Relaxed crystal structures

CaMg(PO4)F (C2/c), relaxed in r2SCAN:
{"group": "C2/c", "cell": {"a": 6.517, "b": 8.733, "c": 6.918, "beta": 112.48}, "sites": [["Ca", "4e", 0, 0.337, 0.25], ["Mg", "4a", 0, 0, 0], ["P", "4e", 0, 0.679, 0.25], ["O", "8f", 0.1083, 0.2197, 0.6312], ["O", "8f", 0.1707, 0.4279, 0.9097], ["F", "4e", 0, 0.0838, 0.25]]}

MgAuF5 (C2/c), relaxed in r2SCAN:
{"group": "C2/c", "cell": {"a": 8.398, "b": 7.535, "c": 7.573, "beta": 126.2}, "sites": [["Mg", "4a", 0, 0, 0], ["Au", "4b", 0, 0.5, 0], ["F", "4e", 0, 0.0536, 0.25], ["F", "8f", 0.2969, 0.9684, 0.1899], ["F", "8f", 0.0364, 0.2562, 0.955]]}

NaMg2F5 (Cmcm), relaxed in r2SCAN:
{"group": "Cmcm", "cell": {"a": 3.842, "b": 10.115, "c": 9.831}, "sites": [["Na", "4c", 0, 0.0795, 0.25], ["Mg", "8f", 0, 0.3593, 0.0592], ["F", "4c", 0, 0.2998, 0.25], ["F", "8f", 0, 0.1737, 0.5326], ["F", "8f", 0, 0.4551, 0.6176]]}

NaMg2F5 (Cmcm), relaxed in r2SCAN:
{"group": "Cmcm", "cell": {"a": 3.837, "b": 10.259, "c": 10.359}, "sites": [["Na", "4c", 0, 0.6965, 0.25], ["Mg", "8f", 0, 0.366, 0.0626], ["F", "4c", 0, 0.3066, 0.25], ["F", "8f", 0, 0.1868, 0.5524], ["F", "8f", 0, 0.4517, 0.6075]]}

AgMg2F5 (Cmcm), relaxed in r2SCAN:
{"group": "Cmcm", "cell": {"a": 3.636, "b": 11.112, "c": 10.857}, "sites": [["Ag", "4c", 0, 0.6913, 0.25], ["Mg", "8f", 0, 0.3789, 0.0692], ["F", "4c", 0, 0.3417, 0.25], ["F", "8f", 0, 0.1808, 0.5544], ["F", "8f", 0, 0.4489, 0.5985]]}
